Relaxed point defects in CuInMo2O8 (C2/c)

Each is one defect in a periodic cell, named by the atoms that it adds and removes. Nearby atoms may have rearranged, and its site needn't be the most stable one. Unless it was free, the lattice is the bulk crystal's, which may come from another functional.

O in place of one Mo atom (Cu8In8Mo15O65, charge -3, atomic moments summing to 1 μB), loosely relaxed in r2SCAN:
96
Lattice="-0.2101 0 9.8771 9.4478 0 4.9678 0 11.6128 0" pbc="T T T"
In 0.012 7.684 1.186
Cu 0.047 1.837 1.312
Mo 2.306 10.552 1.428
O 3.484 9.22 1.997
O 3.618 0.153 2.223
O 3.405 6.365 2.216
O 1.329 5.25 2.737
O 1.203 10.78 2.764
O 1.372 2.528 2.962
O 1.13 7.912 2.997
In 4.565 10.034 3.621
In -0.045 3.996 3.735
Cu 4.706 3.956 3.658
Mo 2.419 6.89 3.699
Mo 6.966 6.891 3.715
O 2.26 1.792 3.767
O 3.323 2.676 4.44
O 8.207 7.979 4.428
O 8.313 2.229 4.482
O 3.552 8.044 4.455
O 8.052 5.216 4.667
O 3.356 5.278 4.691
O 8.163 11.058 4.657
O 3.436 11.173 4.929
O 6.077 0.625 5.195
O 1.271 6.371 5.205
O 5.979 6.441 5.233
O 5.901 9.542 5.339
O 5.788 3.621 5.406
O 1.036 9.36 5.378
O 1.043 0.426 5.565
O 1.052 3.67 5.558
In 4.457 1.696 5.998
Mo 7.117 10.573 6.129
Mo 2.063 10.706 6.083
Cu -0.071 1.858 6.166
Mo 2.383 4.712 6.16
Mo 6.929 4.745 6.183
In -0.109 7.644 6.152
Cu 4.549 7.793 6.181
O 8.176 3.68 6.917
O 3.333 9.392 6.913
O 8.238 9.407 6.905
O 3.528 3.601 6.971
O 8.108 0.619 7.116
O 3.29 6.364 7.14
O 8.009 6.431 7.128
O 3.254 0.561 7.237
O 1.245 5.188 7.689
O 5.944 5.198 7.703
O 6.036 11.012 7.661
O 5.824 2.097 7.807
O 5.732 8.013 7.85
O 1.04 7.89 7.942
O 1.24 10.98 7.88
O 0.953 2.155 7.963
Mo 7.061 1.087 8.591
In -0.175 3.968 8.626
Mo 2.303 6.834 8.642
Mo 6.862 6.874 8.629
In 4.476 9.848 8.562
Mo 2.081 0.954 8.737
Cu 4.554 3.872 8.667
Cu 9.293 9.71 8.673
Cu -0.12 9.771 8.657
O 3.345 2.127 9.401
O 8.217 2.216 9.376
O 3.468 7.937 9.406
O 8.089 7.965 9.378
O 3.211 5.173 9.612
O 7.957 5.227 9.612
O 3.21 11.038 9.642
O 8.027 11.025 9.576
O 5.995 0.625 10.134
O 1.162 6.354 10.158
O 5.872 6.422 10.161
O 1.176 0.603 10.333
O 5.694 3.609 10.326
O 0.991 9.388 10.322
O 5.802 9.514 10.314
O 0.961 3.63 10.415
Mo 2.222 4.698 11.129
Mo 6.805 4.749 11.111
Cu 4.527 7.661 11.119
Mo 7.041 10.55 11.065
In 4.422 1.638 11.153
O 3.447 3.593 11.794
O 8.041 3.657 11.841
O 8.198 9.433 11.876
O 7.991 0.631 12.057
O 7.89 6.41 12.077
O 5.812 5.195 12.639
O 6.003 10.994 12.622
O 5.728 2.108 12.824
O 5.637 8.012 12.808
Mo 7.007 1.074 13.55

O in place of one Mo atom (Cu8In8Mo15O65, charge -5, atomic moments summing to 0.9 μB), loosely relaxed in r2SCAN:
96
Lattice="-0.2101 0 9.8771 9.4478 0 4.9678 0 11.6128 0" pbc="T T T"
In 0.029 7.661 1.177
Mo 2.273 10.45 1.409
O 3.68 3.683 1.942
O 3.38 9.072 2.004
O 3.379 6.387 2.197
O 3.74 11.482 2.25
O 1.248 2.59 2.595
O 1.307 5.246 2.732
O 1.167 10.752 2.724
O 2.236 1.709 2.929
O 1.071 7.904 3.027
In 4.559 9.95 3.609
Cu 4.779 4.012 3.725
Mo 2.433 6.93 3.686
Mo 6.985 6.902 3.72
In -0.033 3.983 3.775
O 8.219 8.019 4.42
O 8.309 2.236 4.473
O 3.547 8.087 4.475
O 3.435 5.392 4.618
O 8.129 5.27 4.675
O 8.152 11.078 4.699
O 3.47 3.023 4.829
O 3.44 11.142 4.911
O 6.059 0.644 5.236
O 1.311 6.332 5.172
O 6.026 6.465 5.248
O 5.962 3.639 5.431
O 1.023 9.384 5.389
O 5.881 9.559 5.38
O 1.101 0.483 5.53
O 1.061 3.645 5.534
Mo 2.545 4.583 6.043
In 4.451 1.744 6.066
In -0.054 7.614 6.126
Mo 2.08 10.726 6.063
Cu -0.107 1.837 6.154
Cu 9.396 1.87 6.23
Mo 7.02 4.794 6.204
Cu 4.558 7.777 6.189
Mo 7.103 10.596 6.173
O 8.262 3.694 6.932
O 3.304 9.413 6.93
O 8.222 9.412 6.91
O 3.352 6.322 7.066
O 8.031 0.615 7.161
O 3.536 3.657 7.208
O 8.055 6.468 7.156
O 3.243 0.552 7.267
O 1.32 5.15 7.619
O 6.009 5.224 7.719
O 5.998 11.013 7.721
O 5.788 2.126 7.857
O 1.06 7.832 7.914
O 5.751 8.02 7.859
O 1.178 10.986 7.864
O 0.936 2.13 7.964
In -0.153 4.015 8.524
Mo 2.335 6.742 8.571
Mo 6.878 6.886 8.643
Cu -0.15 9.744 8.645
In 4.445 9.822 8.57
Mo 2.022 0.922 8.75
Mo 6.979 1.085 8.667
Cu 9.269 9.719 8.676
Cu 4.583 3.903 8.793
O 3.486 7.885 9.336
O 8.187 2.224 9.366
O 8.093 7.993 9.404
O 3.292 2.042 9.504
O 3.242 5.194 9.629
O 7.985 5.25 9.634
O 8.005 11.038 9.611
O 3.127 10.965 9.652
O 1.176 6.351 10.136
O 5.924 0.665 10.2
O 0.999 3.694 10.248
O 5.889 6.443 10.183
O 1.117 0.561 10.339
O 5.711 3.661 10.339
O 0.956 9.316 10.294
O 5.757 9.537 10.352
Mo 2.176 4.706 11.128
Mo 6.818 4.782 11.12
Cu 4.515 7.636 11.085
Mo 7.024 10.551 11.1
In 4.173 1.629 11.352
O 8.025 3.636 11.839
O 8.186 9.412 11.854
O 7.966 0.644 12.064
O 7.925 6.418 12.087
O 5.84 5.208 12.676
O 6.051 10.951 12.703
O 5.643 8.018 12.805
O 5.661 2.071 12.856
Mo 6.979 1.069 13.575

O in place of one In atom (Cu8In7Mo16O65, charge -3), loosely relaxed in r2SCAN:
96
Lattice="-0.2101 0 9.8771 9.4478 0 4.9678 0 11.6128 0" pbc="T T T"
Cu -0.019 1.891 1.209
Mo 2.292 10.545 1.249
O 3.615 3.59 1.969
O 3.507 9.452 1.992
O 3.393 6.411 2.12
O 3.356 0.619 2.192
O 1.437 5.169 2.782
O 1.294 11.04 2.768
O 1.075 2.206 2.938
O 1.253 8.025 3.015
Mo 2.374 6.899 3.633
Mo 2.213 1.051 3.699
Cu 4.679 3.931 3.683
In -0.043 4.013 3.714
Cu -0.018 9.702 3.671
In 4.719 9.716 3.738
Mo 7.084 6.906 3.775
O 3.453 2.136 4.431
O 8.332 2.211 4.448
O 8.204 8.049 4.356
O 3.602 7.937 4.49
O 8.047 5.167 4.622
O 3.42 5.164 4.686
O 3.31 11.011 4.668
O 8.13 11.056 4.659
O 1.229 0.603 5.217
O 6.047 0.618 5.213
O 1.294 6.387 5.17
O 6.084 6.374 5.299
O 5.785 3.536 5.384
O 1.017 9.43 5.391
O 1.155 3.695 5.461
O 5.932 9.44 5.482
Cu -0.128 1.851 6.139
Mo 6.941 4.681 6.131
In 4.628 1.803 6.2
Mo 2.436 4.782 6.166
Cu 4.668 7.548 6.242
In -0.089 7.596 6.189
Mo 2.168 10.552 6.183
Mo 7.119 10.606 6.18
O 8.193 3.617 6.902
O 7.934 7.439 6.915
O 3.392 9.467 6.904
O 3.525 3.59 6.967
O 3.22 0.578 7.125
O 8.044 0.71 7.132
O 3.265 6.374 7.13
O 8.276 9.703 7.065
O 8.317 6.085 7.206
O 5.999 5.21 7.629
O 1.216 5.249 7.665
O 1.162 11 7.695
O 5.949 11.078 7.694
O 0.947 2.176 7.842
O 1.075 8.003 7.892
O 5.824 2.178 7.951
O 5.689 7.94 7.993
In -0.176 4 8.554
Cu 4.634 4.026 8.618
Mo 7.058 6.85 8.584
Mo 2.083 1.042 8.651
Mo 7.073 1.082 8.651
Mo 2.22 6.865 8.706
In 4.611 9.731 8.658
O 3.321 2.129 9.348
O 8.231 2.207 9.43
O 3.405 8.001 9.449
O 8.169 7.967 9.456
O 3.314 5.182 9.59
O 7.972 5.24 9.579
O 3.21 11.03 9.602
O 8.013 11.033 9.608
O 1.21 6.343 10.095
O 1.11 0.639 10.163
O 5.946 0.599 10.175
O 5.964 6.42 10.188
O 5.674 3.615 10.31
O 1.02 3.682 10.342
O 0.956 9.525 10.319
O 5.801 9.471 10.426
In 4.538 1.841 11.087
Mo 2.274 4.766 11.07
Mo 6.747 4.813 11.116
Cu 4.604 7.595 11.091
Mo 7.044 10.559 11.12
O 8.048 3.719 11.789
O 8.202 9.443 11.894
O 7.972 0.613 12.061
O 7.928 6.392 12.113
O 5.799 5.168 12.623
O 5.91 11.004 12.652
O 5.744 2.133 12.838
O 5.627 7.946 12.847
Mo 6.98 1.055 13.572
Cu 9.256 9.714 13.666

Cu in place of one O atom (Cu9In8Mo16O63, charge +1), loosely relaxed in r2SCAN:
96
Lattice="-0.2101 0 9.8771 9.4478 0 4.9678 0 11.6128 0" pbc="T T T"
In -0.011 7.607 1.253
Mo 2.33 10.509 1.253
O 3.608 3.625 2.029
O 3.586 9.447 1.959
O 3.301 0.594 2.142
O 3.413 6.4 2.195
O 1.34 5.227 2.737
O 1.275 11.002 2.695
O 1.055 2.205 2.947
O 1.213 7.959 2.975
Mo 2.205 1.058 3.698
Cu 4.71 4.025 3.723
Mo 2.43 6.86 3.698
Mo 7.017 6.88 3.748
In 4.742 9.774 3.739
In -0.062 4.036 3.752
O 3.449 2.119 4.417
O 8.335 2.195 4.506
O 3.584 7.976 4.491
O 8.247 7.973 4.47
O 3.277 10.986 4.618
O 3.357 5.185 4.671
O 8.087 5.234 4.714
O 8.182 11.047 4.732
O 1.228 0.576 5.19
O 6.063 0.58 5.234
O 1.288 6.359 5.195
O 6.018 6.425 5.258
O 5.811 3.64 5.421
O 1.018 9.375 5.366
O 1.141 3.628 5.471
O 5.946 9.467 5.475
In -0.123 7.584 6.141
Mo 2.175 10.495 6.133
Cu -0.103 1.809 6.168
In 4.688 1.872 6.155
Mo 2.374 4.729 6.179
Mo 6.943 4.781 6.22
Cu 4.647 7.61 6.201
Mo 7.123 10.561 6.244
Cu 9.313 2.034 6.295
O 3.416 9.434 6.883
O 3.512 3.588 6.978
O 8.171 3.693 6.968
O 8.302 9.441 6.975
O 3.314 0.541 7.078
O 3.305 6.385 7.136
O 8.058 0.639 7.186
O 8.015 6.409 7.183
O 1.19 11.011 7.606
O 1.236 5.213 7.676
O 5.946 5.227 7.726
O 6.013 11.021 7.726
O 0.987 2.177 7.875
O 1.087 7.937 7.89
O 5.734 8.01 7.89
O 5.829 2.165 7.955
Mo 2.258 1.107 8.544
In -0.174 3.996 8.637
Mo 2.313 6.853 8.64
Cu -0.107 9.613 8.573
Mo 7.076 1.105 8.691
Cu 4.613 4.01 8.668
Mo 6.876 6.886 8.689
In 4.58 9.778 8.655
Cu 9.367 9.811 8.661
O 3.448 8.001 9.421
O 8.111 7.982 9.39
O 3.312 2.184 9.463
O 8.221 2.23 9.462
O 3.244 5.201 9.602
O 8.029 11.042 9.633
O 3.146 11.064 9.576
Cu 0.267 0.265 9.695
O 7.968 5.255 9.662
O 1.182 6.39 10.145
O 5.949 0.607 10.191
O 5.893 6.43 10.199
O 0.958 9.391 10.34
O 5.685 3.635 10.369
O 1.015 3.65 10.391
O 5.805 9.497 10.399
Mo 2.251 4.74 11.109
Cu 4.548 7.62 11.135
Mo 7.046 10.559 11.126
In 4.548 1.844 11.152
Mo 6.831 4.758 11.162
O 8.052 3.662 11.879
O 8.182 9.409 11.885
O 7.968 0.628 12.103
O 7.923 6.394 12.122
O 5.85 5.222 12.667
O 5.927 11.042 12.667
O 5.662 8.004 12.835
O 5.72 2.187 12.898
Mo 6.937 1.081 13.584

Cu in place of one O atom (Cu9In8Mo16O63, charge +3), loosely relaxed in r2SCAN:
96
Lattice="-0.2101 0 9.8771 9.4478 0 4.9678 0 11.6128 0" pbc="T T T"
Cu 0.25 4.874 0.906
In -0.018 7.789 1.27
Mo 2.269 10.559 1.281
O 3.481 9.471 2.006
O 3.646 3.613 2.057
O 3.31 0.584 2.22
O 3.598 6.506 2.231
O 1.416 5.197 2.816
O 1.261 11.016 2.774
O 1.059 2.221 2.865
O 1.27 7.915 2.982
Mo 2.174 1.082 3.715
Cu 4.752 3.863 3.739
In 4.691 9.823 3.752
Mo 2.376 6.873 3.888
O 3.415 2.154 4.443
O 8.313 2.16 4.468
O 8.225 7.936 4.475
O 8.037 5.176 4.582
O 3.57 7.996 4.551
O 3.365 5.207 4.687
O 3.277 11.045 4.717
O 8.083 10.997 4.671
O 6.018 0.539 5.191
O 1.198 0.611 5.211
O 6.019 6.338 5.268
O 1.274 6.452 5.309
O 5.784 3.547 5.434
O 1.15 3.672 5.443
O 1.004 9.425 5.406
O 5.89 9.42 5.49
In 4.615 1.717 6.179
Cu 9.377 1.831 6.164
Mo 2.387 4.69 6.197
Mo 6.801 4.786 6.174
Cu 4.716 7.659 6.2
Mo 2.156 10.548 6.209
Mo 7.112 10.547 6.18
O 8.357 3.784 6.759
O 3.518 3.557 6.948
O 3.356 9.435 6.941
O 8.277 9.463 7.02
O 8.026 0.601 7.124
O 3.331 6.399 7.142
O 8.036 6.434 7.133
O 3.204 0.565 7.186
O 1.28 5.136 7.733
O 5.943 5.145 7.718
O 1.145 11.008 7.701
O 5.959 11.036 7.674
O 0.919 2.172 7.845
O 5.829 2.169 7.906
O 5.743 7.966 7.918
O 1.068 7.874 7.977
Mo 7.032 1.046 8.626
Cu 4.575 3.882 8.636
Mo 2.338 6.81 8.617
Mo 2.065 1.059 8.678
In 9.334 3.917 8.708
Mo 6.957 6.891 8.671
In 4.569 9.81 8.667
Cu 9.359 9.854 8.706
O 3.249 2.192 9.417
O 8.205 2.155 9.396
O 8.141 7.996 9.401
O 3.431 7.943 9.452
O 3.257 5.148 9.633
O 7.949 5.228 9.566
O 7.975 11.002 9.62
O 3.166 11.052 9.647
O 5.908 0.554 10.129
O 1.071 0.613 10.17
O 5.918 6.414 10.172
O 5.628 3.589 10.319
O 1.162 6.299 10.258
O 0.913 9.438 10.329
O 5.76 9.424 10.413
Cu 9.268 1.721 11.105
In 4.515 1.758 11.107
Mo 6.747 4.748 11.065
Cu 4.649 7.746 11.124
Mo 6.995 10.544 11.117
In 9.285 7.721 11.195
Mo 2.616 5.056 11.349
O 8.018 3.625 11.687
O 8.142 9.436 11.95
O 7.915 0.586 12.064
O 7.922 6.388 12.086
O 5.834 5.175 12.608
O 5.853 11.035 12.612
O 5.709 2.156 12.857
O 5.645 7.975 12.887
In 9.16 3.885 13.37
Mo 6.928 1.043 13.569
Mo 6.841 6.847 13.576
Cu 9.249 9.853 13.621

Cu in place of one O atom (Cu9In8Mo16O63, charge +2, atomic moments summing to 0.9 μB), loosely relaxed in r2SCAN:
96
Lattice="-0.2101 0 9.8771 9.4478 0 4.9678 0 11.6128 0" pbc="T T T"
Cu 0.365 4.717 0.943
Mo 2.259 10.555 1.271
O 3.476 9.462 1.989
O 3.637 3.567 2.066
O 3.317 0.58 2.214
O 3.499 6.481 2.222
O 1.374 5.219 2.78
O 1.258 11.017 2.766
O 1.055 2.211 2.883
O 1.209 7.966 2.984
Mo 2.186 1.073 3.713
Mo 7.009 6.852 3.721
In 4.686 9.809 3.737
Cu 4.734 3.887 3.752
Mo 2.347 6.886 3.812
O 3.423 2.142 4.449
O 8.307 2.139 4.495
O 8.204 7.944 4.467
O 3.542 7.994 4.51
O 3.36 5.209 4.672
O 8.056 5.194 4.658
O 3.274 11.033 4.694
O 8.088 10.986 4.669
O 6.019 0.543 5.199
O 1.208 0.601 5.212
O 1.257 6.432 5.258
O 5.998 6.364 5.271
O 5.79 3.567 5.448
O 0.999 9.42 5.402
O 1.16 3.674 5.469
O 5.883 9.427 5.485
In 4.63 1.75 6.189
Cu 9.397 1.854 6.168
Mo 2.407 4.728 6.188
Mo 6.847 4.779 6.196
Cu 4.678 7.644 6.193
In 9.409 7.745 6.219
Mo 2.156 10.539 6.194
Mo 7.11 10.544 6.176
O 8.283 3.759 6.863
O 3.373 9.437 6.915
O 3.521 3.577 6.956
O 8.27 9.454 7.005
O 8.042 0.608 7.126
O 3.309 6.424 7.12
O 3.23 0.556 7.174
O 8.018 6.434 7.151
O 1.264 5.21 7.693
O 5.941 5.18 7.731
O 1.159 10.998 7.693
O 5.974 11.039 7.678
O 0.94 2.144 7.829
O 5.84 2.168 7.926
O 1.059 7.952 7.933
O 5.735 7.986 7.912
Mo 7.057 1.052 8.634
Cu 4.615 3.898 8.637
Mo 2.289 6.864 8.608
Mo 2.091 1.042 8.668
In 9.366 3.949 8.744
Mo 6.91 6.881 8.679
In 4.575 9.807 8.655
Cu 9.36 9.831 8.694
O 3.271 2.178 9.41
O 8.219 2.162 9.424
O 3.439 7.961 9.424
O 8.114 7.982 9.403
O 3.259 5.143 9.572
O 7.953 5.228 9.615
O 3.17 11.037 9.635
O 7.99 11.003 9.615
O 5.922 0.559 10.134
O 1.087 0.612 10.162
O 1.179 6.394 10.209
O 5.896 6.404 10.184
O 0.898 9.443 10.332
O 5.661 3.592 10.352
O 5.767 9.437 10.406
Cu 9.284 1.733 11.114
In 4.53 1.763 11.112
Mo 6.786 4.742 11.114
Cu 4.611 7.721 11.118
Mo 7.002 10.542 11.113
In 9.272 7.681 11.168
Mo 2.603 4.962 11.251
O 8.04 3.637 11.782
O 8.146 9.429 11.932
O 7.923 0.586 12.07
O 7.901 6.39 12.102
O 5.833 5.176 12.644
O 5.86 11.027 12.614
O 5.715 2.154 12.869
O 5.623 7.981 12.872
In 9.254 3.885 13.448
Mo 6.932 1.039 13.574
Cu 9.252 9.835 13.607

Cu in place of one Mo atom (Cu9In8Mo15O64, charge -3, atomic moments summing to 1.9 μB), loosely relaxed in r2SCAN:
96
Lattice="-0.2101 0 9.8771 9.4478 0 4.9678 0 11.6128 0" pbc="T T T"
In -0.007 7.681 1.2
Cu 0.04 1.818 1.306
Mo 2.253 10.581 1.357
O 3.646 3.652 1.962
O 3.514 9.41 1.989
O 3.307 0.51 2.19
O 3.414 6.424 2.203
O 1.342 5.246 2.749
O 1.183 10.843 2.737
O 1.036 2.242 2.893
O 1.152 7.937 2.989
In 0.026 3.84 3.702
Cu 4.695 3.905 3.73
Mo 2.408 6.881 3.704
Mo 6.955 6.856 3.709
In 4.621 9.898 3.73
Cu 2.277 1.093 3.789
O 3.603 2.425 4.4
O 8.205 7.93 4.426
O 8.382 2.162 4.548
O 3.548 8.03 4.466
O 8.084 5.207 4.677
O 3.353 5.258 4.68
O 8.149 10.981 4.658
O 3.354 11.169 4.763
O 6.106 0.577 5.214
O 1.283 6.405 5.223
O 5.979 6.426 5.219
O 1.245 0.616 5.399
O 5.836 3.644 5.427
O 0.974 9.421 5.391
O 5.897 9.467 5.423
O 1.125 3.669 5.54
In 4.541 1.754 6.061
Mo 2.048 10.679 6.135
Cu -0.114 1.789 6.159
Mo 2.387 4.749 6.182
Mo 6.968 4.759 6.201
In -0.126 7.641 6.169
Cu 4.617 7.713 6.177
Mo 7.123 10.555 6.162
O 3.346 9.507 6.848
O 8.155 3.676 6.939
O 8.252 9.399 6.945
O 3.53 3.668 7.006
O 8.054 0.58 7.145
O 3.304 6.433 7.136
O 8.008 6.436 7.122
O 3.28 0.575 7.247
O 1.235 5.234 7.696
O 5.952 5.211 7.72
O 1.168 11.013 7.748
O 5.996 10.99 7.681
O 5.805 2.109 7.846
O 0.978 2.182 7.919
O 1.051 7.941 7.93
O 5.733 7.999 7.887
Mo 7.019 1.049 8.624
In -0.163 3.957 8.622
Mo 2.308 6.87 8.643
Mo 6.868 6.852 8.646
Cu -0.156 9.775 8.638
In 4.489 9.837 8.584
Mo 2.13 1.036 8.712
Cu 4.598 3.951 8.688
Cu 9.284 9.746 8.669
O 3.336 2.175 9.425
O 8.137 2.162 9.445
O 8.107 7.931 9.389
O 3.46 8.002 9.405
O 7.992 5.15 9.6
O 3.241 5.237 9.607
O 3.184 11.045 9.628
O 7.983 10.999 9.606
O 1.103 0.58 10.189
O 5.921 0.586 10.161
O 1.18 6.409 10.168
O 5.899 6.391 10.171
O 0.948 9.406 10.32
O 5.769 9.467 10.347
O 5.692 3.597 10.364
O 1.022 3.695 10.374
Mo 6.855 4.724 11.111
Mo 2.241 4.757 11.125
Cu 4.535 7.679 11.116
Mo 6.989 10.536 11.098
In 4.467 1.746 11.2
O 8.071 3.624 11.858
O 8.141 9.406 11.892
O 7.995 0.57 12.078
O 7.895 6.379 12.066
O 5.902 11.018 12.624
O 5.836 5.165 12.653
O 5.828 2.125 12.837
O 5.627 8.008 12.815
Mo 7.035 1.041 13.59

Cu in place of one Mo atom (Cu9In8Mo15O64, charge -2, atomic moments summing to 2.9 μB), loosely relaxed in r2SCAN:
96
Lattice="-0.2101 0 9.8771 9.4478 0 4.9678 0 11.6128 0" pbc="T T T"
In -0.013 7.674 1.2
Cu 0.039 1.817 1.321
Mo 2.254 10.568 1.35
O 3.646 3.657 1.973
O 3.517 9.404 1.981
O 3.325 0.496 2.183
O 3.411 6.421 2.208
O 1.343 5.238 2.748
O 1.188 10.845 2.732
O 1.043 2.229 2.87
O 1.151 7.935 2.986
In 0.024 3.847 3.698
Cu 4.686 3.9 3.727
Mo 2.404 6.887 3.709
Mo 6.951 6.857 3.709
In 4.611 9.906 3.728
Cu 2.281 1.054 3.77
O 3.608 2.413 4.379
O 8.2 7.929 4.426
O 3.546 8.037 4.466
O 8.399 2.14 4.564
O 8.085 5.202 4.682
O 3.349 5.259 4.684
O 8.151 10.981 4.673
O 3.347 11.188 4.762
O 6.108 0.582 5.219
O 1.283 6.408 5.226
O 5.978 6.419 5.216
O 1.242 0.627 5.388
O 5.835 3.65 5.408
O 0.964 9.431 5.382
O 5.893 9.472 5.423
O 1.13 3.667 5.525
In 4.537 1.759 6.056
Mo 2.034 10.682 6.138
Cu -0.111 1.795 6.17
Mo 2.383 4.75 6.182
Mo 6.969 4.754 6.201
In -0.131 7.641 6.168
Cu 4.617 7.709 6.173
Mo 7.119 10.545 6.168
O 3.343 9.524 6.838
O 8.163 3.655 6.924
O 3.527 3.666 7.002
O 8.252 9.4 6.956
O 3.303 6.435 7.137
O 8.004 6.424 7.121
O 3.275 0.585 7.247
O 8.049 0.591 7.152
O 1.237 5.232 7.695
O 5.958 5.197 7.715
O 1.159 11.019 7.745
O 6.006 10.997 7.692
O 5.803 2.113 7.853
O 0.976 2.18 7.924
O 1.053 7.945 7.928
O 5.728 7.996 7.88
Mo 7.013 1.058 8.64
In -0.164 3.961 8.621
Mo 2.307 6.875 8.639
Mo 6.864 6.853 8.646
Cu -0.153 9.771 8.644
In 4.489 9.833 8.581
Mo 2.142 1.046 8.708
Cu 4.6 3.947 8.688
Cu 9.286 9.75 8.668
O 3.336 2.183 9.426
O 8.146 2.168 9.441
O 8.1 7.93 9.387
O 3.462 8.003 9.405
O 7.99 5.148 9.6
O 3.241 5.234 9.61
O 3.17 11.045 9.615
O 7.984 11.007 9.615
O 1.117 0.596 10.203
O 5.923 0.595 10.17
O 1.184 6.409 10.169
O 5.896 6.386 10.166
O 0.939 9.408 10.315
O 5.769 9.476 10.349
O 5.691 3.598 10.369
O 1.025 3.697 10.376
Mo 6.861 4.723 11.111
Mo 2.247 4.765 11.122
Cu 4.53 7.681 11.115
Mo 6.995 10.533 11.102
In 4.467 1.756 11.207
O 8.073 3.616 11.855
O 8.147 9.409 11.9
O 7.992 0.575 12.087
O 7.89 6.375 12.064
O 5.913 11.017 12.639
O 5.84 5.156 12.656
O 5.84 2.119 12.844
O 5.626 8.005 12.811
Mo 7.031 1.034 13.596

Cu in place of one Mo atom (Cu9In8Mo15O64, charge -4, atomic moments summing to 1 μB), loosely relaxed in r2SCAN:
96
Lattice="-0.2101 0 9.8771 9.4478 0 4.9678 0 11.6128 0" pbc="T T T"
In 0.003 7.687 1.197
Cu 0.054 1.819 1.317
Mo 2.272 10.58 1.371
O 3.647 3.636 1.939
O 3.515 9.37 1.997
O 3.366 0.431 2.157
O 3.419 6.422 2.205
O 1.183 10.822 2.737
O 1.348 5.253 2.751
O 1.057 2.285 2.901
O 1.148 7.933 2.995
In 0.023 3.86 3.707
Cu 4.725 3.938 3.7
Mo 2.414 6.882 3.703
Mo 6.958 6.858 3.712
In 4.584 9.94 3.736
Cu 2.285 1.177 3.798
O 3.599 2.49 4.429
O 8.209 7.939 4.427
O 3.551 8.041 4.461
O 8.377 2.162 4.55
O 8.09 5.212 4.675
O 3.364 5.27 4.677
O 8.151 10.982 4.659
O 3.323 11.229 4.755
O 6.093 0.57 5.209
O 1.284 6.4 5.222
O 5.983 6.432 5.227
O 1.151 0.556 5.425
O 5.864 3.626 5.44
O 0.972 9.402 5.391
O 5.888 9.476 5.407
O 1.12 3.668 5.548
In 4.535 1.765 6.05
Mo 2.013 10.701 6.126
Mo 2.401 4.745 6.169
Mo 6.971 4.764 6.2
In -0.119 7.637 6.166
Cu 4.614 7.726 6.171
Mo 7.12 10.555 6.157
O 3.352 9.513 6.823
O 8.166 3.682 6.944
O 8.244 9.393 6.939
O 3.541 3.678 7.019
O 8.06 0.577 7.14
O 3.305 6.43 7.128
O 8.025 6.444 7.135
O 3.255 0.586 7.229
O 1.242 5.227 7.694
O 5.955 5.22 7.724
O 5.993 10.986 7.678
O 5.801 2.093 7.843
O 1.174 10.991 7.782
O 0.967 2.172 7.93
O 1.05 7.931 7.933
O 5.737 7.998 7.881
Mo 7.025 1.042 8.619
In -0.159 3.955 8.625
Mo 6.872 6.85 8.645
Mo 2.31 6.856 8.64
In 4.477 9.823 8.56
Mo 2.119 1.015 8.717
Cu 4.599 3.949 8.694
Cu 9.28 9.735 8.668
Cu -0.158 9.761 8.652
O 3.334 2.156 9.424
O 8.14 2.162 9.439
O 8.105 7.939 9.393
O 3.465 7.991 9.397
O 3.247 5.239 9.607
O 7.994 5.159 9.605
O 3.18 11.026 9.607
O 7.98 10.992 9.6
O 1.105 0.575 10.209
O 5.927 0.584 10.161
O 1.175 6.401 10.162
O 5.902 6.397 10.18
O 0.964 9.391 10.326
O 5.759 9.47 10.339
O 5.7 3.596 10.351
O 1.016 3.687 10.374
Cu 9.314 1.81 11.145
Mo 2.24 4.749 11.126
Mo 6.849 4.732 11.118
Cu 4.537 7.689 11.119
Mo 6.984 10.534 11.096
In 4.467 1.743 11.194
O 8.072 3.628 11.859
O 8.137 9.401 11.886
O 7.989 0.563 12.078
O 7.902 6.384 12.068
O 5.903 11.006 12.628
O 5.834 5.165 12.662
O 5.821 2.119 12.832
O 5.633 8.004 12.819
Mo 7.029 1.041 13.593
